Relaxed crystal structures

RbNaCdSe2 (P3m1), relaxed in r2SCAN:
{"group": "P3m1", "cell": {"a": 4.618, "c": 8.127}, "sites": [["Rb", "1a", 0, 0, 0], ["Na", "1b", "1/3", "2/3", 0.3528], ["Cd", "1c", "2/3", "1/3", 0.596], ["Se", "1b", "1/3", "2/3", 0.7117], ["Se", "1c", "2/3", "1/3", 0.271]]}

Na2W3Mo3Se6 (P-6), relaxed in r2SCAN:
{"group": "P-6", "cell": {"a": 8.816, "c": 4.475}, "sites": [["Na", "1e", "2/3", "1/3", 0], ["Na", "1d", "1/3", "2/3", 0.5], ["Mo", "3j", 0.192, 0.0451, 0], ["Se", "3j", 0.293, 0.3822, 0], ["W", "3k", 0.8103, 0.9555, 0.5], ["Se", "3k", 0.7056, 0.6164, 0.5]]}

NaLa3Se5 (P63/mcm), relaxed in r2SCAN:
{"group": "P6_3/mcm", "cell": {"a": 8.63, "c": 7.331}, "sites": [["Na", "2b", 0, 0, 0], ["La", "6g", 0.6039, 0, 0.25], ["Se", "6g", 0.2582, 0, 0.25], ["Se", "4d", "1/3", "2/3", 0]]}

LiLa3Se5 (P63/mcm), relaxed in r2SCAN:
{"group": "P6_3/mcm", "cell": {"a": 8.574, "c": 7.172}, "sites": [["Li", "2b", 0, 0, 0], ["La", "6g", 0.6055, 0, 0.25], ["Se", "6g", 0.2504, 0, 0.25], ["Se", "4d", "1/3", "2/3", 0]]}

NaNbMo2Se3 (P21/m), relaxed in r2SCAN:
{"group": "P2_1/m", "cell": {"a": 9.084, "b": 4.512, "c": 8.724, "beta": 120.56}, "sites": [["Na", "2e", 0.3725, 0.25, 0.7101], ["Nb", "2e", 0.0545, 0.25, 0.2129], ["Mo", "2e", 0.1365, 0.25, 0.9531], ["Mo", "2e", 0.8091, 0.25, 0.8558], ["Se", "2e", 0.3816, 0.25, 0.2925], ["Se", "2e", 0.8966, 0.25, 0.6088], ["Se", "2e", 0.7156, 0.25, 0.0971]]}
